Relaxed structures from a DFT study of the Ir adatom on fcc Ir(331)

They can include metastable forms and reference structures, such as a clean host or a free molecule. Learned potentials proposed many of the starting structures, and made any amorphous part.

A slab (Ir181), relaxed in r2SCAN with the first 108 atoms held:
181
Lattice="8.1564 11.851 0 -8.1564 11.851 0 0 0 27" pbc="T T F"
Ir -2.719 6.861 6.5
Ir 0 6.861 6.5
Ir 2.719 6.861 6.5
Ir -6.797 12.787 6.5
Ir -4.078 12.787 6.5
Ir -1.359 12.787 6.5
Ir 1.359 12.787 6.5
Ir 4.078 12.787 6.5
Ir 6.797 12.787 6.5
Ir -2.719 18.712 6.5
Ir 0 18.712 6.5
Ir 2.719 18.712 6.5
Ir -1.359 4.678 7.382
Ir 1.359 4.678 7.382
Ir -5.438 10.604 7.382
Ir -2.719 10.604 7.382
Ir 0 10.604 7.382
Ir 2.719 10.604 7.382
Ir 5.438 10.603 7.382
Ir -4.078 16.529 7.382
Ir -1.359 16.529 7.382
Ir 1.359 16.529 7.382
Ir 4.078 16.529 7.382
Ir 0 22.454 7.382
Ir 0 2.495 8.264
Ir -4.078 8.421 8.264
Ir -1.359 8.421 8.264
Ir 1.359 8.421 8.264
Ir 4.078 8.421 8.264
Ir -5.438 14.346 8.264
Ir -2.719 14.346 8.264
Ir 0 14.346 8.264
Ir 2.719 14.346 8.264
Ir 5.438 14.346 8.264
Ir -1.359 20.271 8.264
Ir 1.359 20.271 8.264
Ir -2.719 6.237 9.146
Ir 0 6.237 9.146
Ir 2.719 6.237 9.146
Ir -6.797 12.163 9.146
Ir -4.078 12.163 9.146
Ir -1.359 12.163 9.146
Ir 1.359 12.163 9.146
Ir 4.078 12.163 9.146
Ir 6.797 12.163 9.146
Ir -2.719 18.088 9.146
Ir 0 18.088 9.146
Ir 2.719 18.088 9.146
Ir -1.359 4.054 10.028
Ir 1.359 4.054 10.028
Ir -5.438 9.98 10.028
Ir -2.719 9.98 10.028
Ir 0 9.98 10.028
Ir 2.719 9.98 10.028
Ir 5.438 9.98 10.028
Ir -4.078 15.905 10.028
Ir -1.359 15.905 10.028
Ir 1.359 15.905 10.028
Ir 4.078 15.905 10.028
Ir 0 21.831 10.028
Ir 0 1.871 10.911
Ir -4.078 7.797 10.911
Ir -1.359 7.797 10.911
Ir 1.359 7.797 10.911
Ir 4.078 7.797 10.911
Ir -5.438 13.722 10.911
Ir -2.719 13.722 10.911
Ir 0 13.722 10.911
Ir 2.719 13.722 10.911
Ir 5.438 13.722 10.911
Ir -1.359 19.648 10.911
Ir 1.359 19.648 10.911
Ir -2.719 5.614 11.793
Ir 0 5.614 11.793
Ir 2.719 5.614 11.793
Ir -6.797 11.539 11.793
Ir -4.078 11.539 11.793
Ir -1.359 11.539 11.793
Ir 1.359 11.539 11.793
Ir 4.078 11.539 11.793
Ir 6.797 11.539 11.793
Ir -2.719 17.465 11.793
Ir 0 17.465 11.793
Ir 2.719 17.465 11.793
Ir -1.359 3.431 12.675
Ir 1.359 3.431 12.675
Ir -5.438 9.356 12.675
Ir -2.719 9.356 12.675
Ir 0 9.356 12.675
Ir 2.719 9.356 12.675
Ir 5.438 9.356 12.675
Ir -4.078 15.282 12.675
Ir -1.359 15.282 12.675
Ir 1.359 15.282 12.675
Ir 4.078 15.282 12.675
Ir 0 21.207 12.675
Ir 0 1.248 13.557
Ir -4.078 7.173 13.557
Ir -1.359 7.173 13.557
Ir 1.359 7.173 13.557
Ir 4.078 7.173 13.557
Ir -5.438 13.098 13.557
Ir -2.719 13.098 13.557
Ir 0 13.098 13.557
Ir 2.719 13.098 13.557
Ir 5.438 13.098 13.557
Ir -1.359 19.024 13.557
Ir 1.359 19.024 13.557
Ir -2.717 5 14.445
Ir 0 4.997 14.445
Ir 2.717 5 14.445
Ir -4.071 10.923 14.438
Ir -1.36 10.928 14.447
Ir 1.36 10.928 14.447
Ir 4.072 10.923 14.438
Ir -2.719 16.853 14.445
Ir 0 16.854 14.446
Ir 2.719 16.853 14.445
Ir -6.791 10.928 14.454
Ir 6.791 10.928 14.454
Ir -1.355 2.828 15.323
Ir 1.355 2.828 15.322
Ir -5.433 8.763 15.291
Ir -2.719 8.768 15.303
Ir 0 8.764 15.296
Ir 2.719 8.768 15.303
Ir 5.433 8.763 15.291
Ir -4.079 14.692 15.297
Ir -1.359 14.692 15.298
Ir 1.359 14.692 15.298
Ir 4.079 14.692 15.297
Ir 0 20.617 15.298
Ir 0 0.614 16.156
Ir -4.079 6.559 16.165
Ir -1.361 6.561 16.161
Ir 1.361 6.561 16.161
Ir 4.079 6.559 16.165
Ir -5.442 12.489 16.172
Ir -2.718 12.484 16.164
Ir 0 12.485 16.162
Ir 2.718 12.484 16.164
Ir 5.442 12.489 16.172
Ir -1.36 18.41 16.163
Ir 1.36 18.41 16.163
Ir 0 4.351 17.131
Ir -4.085 10.252 17.148
Ir 4.085 10.252 17.148
Ir -2.726 4.334 17.16
Ir 2.726 4.334 17.16
Ir -1.352 10.245 17.163
Ir 1.352 10.245 17.163
Ir -6.805 10.256 17.181
Ir 6.805 10.256 17.181
Ir -2.713 16.177 17.161
Ir 0 16.171 17.164
Ir 2.713 16.177 17.161
Ir -1.411 2.199 17.949
Ir 1.411 2.199 17.949
Ir -5.438 8.085 17.904
Ir -2.719 8.082 17.907
Ir 0 8.082 17.905
Ir 2.719 8.082 17.907
Ir 5.438 8.085 17.904
Ir -4.073 14.008 17.906
Ir -1.365 14.008 17.904
Ir 1.365 14.008 17.904
Ir 4.073 14.008 17.906
Ir 0 19.934 17.906
Ir 0 0.03 18.725
Ir -4.08 5.99 18.7
Ir -1.356 5.988 18.709
Ir 1.356 5.988 18.709
Ir 4.08 5.99 18.7
Ir -5.407 11.891 18.712
Ir -2.711 11.906 18.697
Ir 0 11.915 18.7
Ir 2.711 11.906 18.697
Ir 5.407 11.891 18.712
Ir -1.358 17.838 18.7
Ir 1.358 17.838 18.7
Ir 0 2.195 19.981

A slab (Ir181), relaxed in r2SCAN with the first 108 atoms held:
181
Lattice="8.1564 11.851 0 -8.1564 11.851 0 0 0 27" pbc="T T F"
Ir -2.719 6.861 6.5
Ir 0 6.861 6.5
Ir 2.719 6.861 6.5
Ir -6.797 12.787 6.5
Ir -4.078 12.787 6.5
Ir -1.359 12.787 6.5
Ir 1.359 12.787 6.5
Ir 4.078 12.787 6.5
Ir 6.797 12.787 6.5
Ir -2.719 18.712 6.5
Ir 0 18.712 6.5
Ir 2.719 18.712 6.5
Ir -1.359 4.678 7.382
Ir 1.359 4.678 7.382
Ir -5.438 10.604 7.382
Ir -2.719 10.604 7.382
Ir 0 10.604 7.382
Ir 2.719 10.604 7.382
Ir 5.438 10.603 7.382
Ir -4.078 16.529 7.382
Ir -1.359 16.529 7.382
Ir 1.359 16.529 7.382
Ir 4.078 16.529 7.382
Ir 0 22.454 7.382
Ir 0 2.495 8.264
Ir -4.078 8.421 8.264
Ir -1.359 8.421 8.264
Ir 1.359 8.421 8.264
Ir 4.078 8.421 8.264
Ir -5.438 14.346 8.264
Ir -2.719 14.346 8.264
Ir 0 14.346 8.264
Ir 2.719 14.346 8.264
Ir 5.438 14.346 8.264
Ir -1.359 20.271 8.264
Ir 1.359 20.271 8.264
Ir -2.719 6.237 9.146
Ir 0 6.237 9.146
Ir 2.719 6.237 9.146
Ir -6.797 12.163 9.146
Ir -4.078 12.163 9.146
Ir -1.359 12.163 9.146
Ir 1.359 12.163 9.146
Ir 4.078 12.163 9.146
Ir 6.797 12.163 9.146
Ir -2.719 18.088 9.146
Ir 0 18.088 9.146
Ir 2.719 18.088 9.146
Ir -1.359 4.054 10.028
Ir 1.359 4.054 10.028
Ir -5.438 9.98 10.028
Ir -2.719 9.98 10.028
Ir 0 9.98 10.028
Ir 2.719 9.98 10.028
Ir 5.438 9.98 10.028
Ir -4.078 15.905 10.028
Ir -1.359 15.905 10.028
Ir 1.359 15.905 10.028
Ir 4.078 15.905 10.028
Ir 0 21.831 10.028
Ir 0 1.871 10.911
Ir -4.078 7.797 10.911
Ir -1.359 7.797 10.911
Ir 1.359 7.797 10.911
Ir 4.078 7.797 10.911
Ir -5.438 13.722 10.911
Ir -2.719 13.722 10.911
Ir 0 13.722 10.911
Ir 2.719 13.722 10.911
Ir 5.438 13.722 10.911
Ir -1.359 19.648 10.911
Ir 1.359 19.648 10.911
Ir -2.719 5.614 11.793
Ir 0 5.614 11.793
Ir 2.719 5.614 11.793
Ir -6.797 11.539 11.793
Ir -4.078 11.539 11.793
Ir -1.359 11.539 11.793
Ir 1.359 11.539 11.793
Ir 4.078 11.539 11.793
Ir 6.797 11.539 11.793
Ir -2.719 17.465 11.793
Ir 0 17.465 11.793
Ir 2.719 17.465 11.793
Ir -1.359 3.431 12.675
Ir 1.359 3.431 12.675
Ir -5.438 9.356 12.675
Ir -2.719 9.356 12.675
Ir 0 9.356 12.675
Ir 2.719 9.356 12.675
Ir 5.438 9.356 12.675
Ir -4.078 15.282 12.675
Ir -1.359 15.282 12.675
Ir 1.359 15.282 12.675
Ir 4.078 15.282 12.675
Ir 0 21.207 12.675
Ir 0 1.248 13.557
Ir -4.078 7.173 13.557
Ir -1.359 7.173 13.557
Ir 1.359 7.173 13.557
Ir 4.078 7.173 13.557
Ir -5.438 13.098 13.557
Ir -2.719 13.098 13.557
Ir 0 13.098 13.557
Ir 2.719 13.098 13.557
Ir 5.438 13.098 13.557
Ir -1.359 19.024 13.557
Ir 1.359 19.024 13.557
Ir -2.712 4.995 14.438
Ir 0 5 14.449
Ir 2.718 5 14.449
Ir -4.073 10.926 14.445
Ir -1.358 10.928 14.445
Ir 1.359 10.93 14.447
Ir 4.076 10.928 14.445
Ir 6.792 10.926 14.445
Ir -2.726 16.846 14.438
Ir -6.797 10.932 14.451
Ir 0 16.859 14.454
Ir 2.719 16.859 14.454
Ir -1.359 2.836 15.312
Ir 1.359 2.84 15.305
Ir -5.433 8.756 15.297
Ir -2.716 8.762 15.295
Ir 0.002 8.765 15.298
Ir 2.717 8.765 15.298
Ir 5.435 8.762 15.295
Ir -4.079 14.687 15.312
Ir -1.36 14.699 15.303
Ir 1.359 14.698 15.301
Ir 4.079 14.699 15.303
Ir -0.005 20.608 15.297
Ir -0.007 0.642 16.155
Ir -4.082 6.565 16.171
Ir -1.358 6.554 16.166
Ir 1.359 6.55 16.166
Ir 4.077 6.554 16.166
Ir -5.43 12.493 16.155
Ir -2.717 12.488 16.166
Ir 0.001 12.488 16.163
Ir 2.718 12.487 16.163
Ir 5.436 12.488 16.166
Ir -1.355 18.416 16.171
Ir 1.36 18.424 16.18
Ir -6.797 10.272 17.054
Ir -4.041 10.255 17.128
Ir 6.761 10.254 17.128
Ir -2.727 4.34 17.158
Ir 0 4.304 17.181
Ir 2.719 4.304 17.181
Ir -1.353 10.245 17.16
Ir 1.359 10.248 17.165
Ir 4.072 10.245 17.16
Ir -2.71 16.191 17.158
Ir 0.002 16.181 17.174
Ir 2.717 16.181 17.175
Ir -1.347 2.132 17.917
Ir 1.359 2.123 17.916
Ir -2.718 8.085 17.903
Ir 0.003 8.078 17.907
Ir 2.716 8.078 17.907
Ir 5.437 8.085 17.903
Ir -4.09 13.983 17.917
Ir -1.365 14.01 17.908
Ir 1.36 14.011 17.906
Ir 4.083 14.01 17.908
Ir -5.431 8.117 17.977
Ir -0.007 19.968 17.976
Ir -4.084 5.996 18.708
Ir -1.359 5.982 18.701
Ir 1.359 5.982 18.702
Ir 4.078 5.981 18.701
Ir -5.433 11.828 18.739
Ir -2.718 11.905 18.699
Ir -0.002 11.911 18.699
Ir 2.721 11.911 18.699
Ir 5.437 11.904 18.699
Ir -1.354 17.847 18.708
Ir 1.359 17.837 18.726
Ir -0.004 23.679 18.739
Ir 1.361 21.636 19.534

A slab (Ir181), relaxed in r2SCAN with the first 108 atoms held:
181
Lattice="8.1564 11.851 0 -8.1564 11.851 0 0 0 27" pbc="T T F"
Ir -2.719 6.861 6.5
Ir 0 6.861 6.5
Ir 2.719 6.861 6.5
Ir -6.797 12.787 6.5
Ir -4.078 12.787 6.5
Ir -1.359 12.787 6.5
Ir 1.359 12.787 6.5
Ir 4.078 12.787 6.5
Ir 6.797 12.787 6.5
Ir -2.719 18.712 6.5
Ir 0 18.712 6.5
Ir 2.719 18.712 6.5
Ir -1.359 4.678 7.382
Ir 1.359 4.678 7.382
Ir -5.438 10.604 7.382
Ir -2.719 10.604 7.382
Ir 0 10.604 7.382
Ir 2.719 10.604 7.382
Ir 5.438 10.603 7.382
Ir -4.078 16.529 7.382
Ir -1.359 16.529 7.382
Ir 1.359 16.529 7.382
Ir 4.078 16.529 7.382
Ir 0 22.454 7.382
Ir 0 2.495 8.264
Ir -4.078 8.421 8.264
Ir -1.359 8.421 8.264
Ir 1.359 8.421 8.264
Ir 4.078 8.421 8.264
Ir -5.438 14.346 8.264
Ir -2.719 14.346 8.264
Ir 0 14.346 8.264
Ir 2.719 14.346 8.264
Ir 5.438 14.346 8.264
Ir -1.359 20.271 8.264
Ir 1.359 20.271 8.264
Ir -2.719 6.237 9.146
Ir 0 6.237 9.146
Ir 2.719 6.237 9.146
Ir -6.797 12.163 9.146
Ir -4.078 12.163 9.146
Ir -1.359 12.163 9.146
Ir 1.359 12.163 9.146
Ir 4.078 12.163 9.146
Ir 6.797 12.163 9.146
Ir -2.719 18.088 9.146
Ir 0 18.088 9.146
Ir 2.719 18.088 9.146
Ir -1.359 4.054 10.028
Ir 1.359 4.054 10.028
Ir -5.438 9.98 10.028
Ir -2.719 9.98 10.028
Ir 0 9.98 10.028
Ir 2.719 9.98 10.028
Ir 5.438 9.98 10.028
Ir -4.078 15.905 10.028
Ir -1.359 15.905 10.028
Ir 1.359 15.905 10.028
Ir 4.078 15.905 10.028
Ir 0 21.831 10.028
Ir 0 1.871 10.911
Ir -4.078 7.797 10.911
Ir -1.359 7.797 10.911
Ir 1.359 7.797 10.911
Ir 4.078 7.797 10.911
Ir -5.438 13.722 10.911
Ir -2.719 13.722 10.911
Ir 0 13.722 10.911
Ir 2.719 13.722 10.911
Ir 5.438 13.722 10.911
Ir -1.359 19.648 10.911
Ir 1.359 19.648 10.911
Ir -2.719 5.614 11.793
Ir 0 5.614 11.793
Ir 2.719 5.614 11.793
Ir -6.797 11.539 11.793
Ir -4.078 11.539 11.793
Ir -1.359 11.539 11.793
Ir 1.359 11.539 11.793
Ir 4.078 11.539 11.793
Ir 6.797 11.539 11.793
Ir -2.719 17.465 11.793
Ir 0 17.465 11.793
Ir 2.719 17.465 11.793
Ir -1.359 3.431 12.675
Ir 1.359 3.431 12.675
Ir -5.438 9.356 12.675
Ir -2.719 9.356 12.675
Ir 0 9.356 12.675
Ir 2.719 9.356 12.675
Ir 5.438 9.356 12.675
Ir -4.078 15.282 12.675
Ir -1.359 15.282 12.675
Ir 1.359 15.282 12.675
Ir 4.078 15.282 12.675
Ir 0 21.207 12.675
Ir 0 1.248 13.557
Ir -4.078 7.173 13.557
Ir -1.359 7.173 13.557
Ir 1.359 7.173 13.557
Ir 4.078 7.173 13.557
Ir -5.438 13.098 13.557
Ir -2.719 13.098 13.557
Ir 0 13.098 13.557
Ir 2.719 13.098 13.557
Ir 5.438 13.098 13.557
Ir -1.359 19.024 13.557
Ir 1.359 19.024 13.557
Ir -2.719 5.003 14.445
Ir 0 5.002 14.444
Ir 2.722 4.995 14.447
Ir -4.078 10.935 14.444
Ir 1.36 10.926 14.447
Ir 4.078 10.926 14.445
Ir 6.797 10.926 14.447
Ir -2.722 16.846 14.447
Ir 0 16.853 14.444
Ir 2.719 16.854 14.445
Ir -6.8 10.928 14.457
Ir -1.357 10.928 14.457
Ir -1.359 2.842 15.296
Ir 1.363 2.835 15.303
Ir -5.439 8.773 15.303
Ir -2.717 8.773 15.303
Ir 0.008 8.758 15.291
Ir 2.72 8.763 15.298
Ir 5.436 8.763 15.298
Ir -4.078 14.665 15.343
Ir -1.363 14.686 15.303
Ir 1.359 14.693 15.296
Ir 4.078 14.692 15.297
Ir -0.008 20.609 15.29
Ir -0.004 0.632 16.155
Ir -4.078 6.561 16.161
Ir -1.361 6.561 16.163
Ir 1.361 6.553 16.165
Ir 4.078 6.551 16.163
Ir -5.439 12.465 16.178
Ir -2.718 12.466 16.179
Ir 0.005 12.483 16.155
Ir 2.72 12.483 16.162
Ir 5.436 12.483 16.162
Ir -1.361 18.404 16.165
Ir 1.362 18.413 16.163
Ir -4.078 10.265 17.148
Ir -2.723 4.327 17.159
Ir -0.007 4.328 17.157
Ir 2.719 4.315 17.163
Ir -6.785 10.241 17.178
Ir -1.371 10.241 17.178
Ir 1.371 10.24 17.153
Ir 4.078 10.244 17.168
Ir 6.786 10.24 17.153
Ir -2.719 16.166 17.163
Ir 0.008 16.179 17.157
Ir 2.723 16.178 17.159
Ir -1.374 2.163 17.902
Ir 1.321 2.184 17.898
Ir -5.436 8.082 17.906
Ir -2.72 8.083 17.906
Ir 0.003 8.08 17.903
Ir 2.721 8.075 17.905
Ir 5.436 8.075 17.905
Ir -1.321 14.035 17.898
Ir 1.374 14.015 17.902
Ir 4.078 14.003 17.903
Ir -0.003 19.931 17.903
Ir -4.078 14.025 17.999
Ir -0.024 0.061 18.691
Ir -4.078 5.988 18.699
Ir -1.358 5.985 18.698
Ir 1.362 5.981 18.702
Ir 4.078 5.979 18.704
Ir 0.024 11.912 18.69
Ir 2.711 11.909 18.696
Ir 5.446 11.909 18.696
Ir -1.362 17.832 18.702
Ir 1.358 17.837 18.698
Ir -5.577 11.941 18.764
Ir -2.579 11.94 18.765
Ir -4.079 12.935 20.367
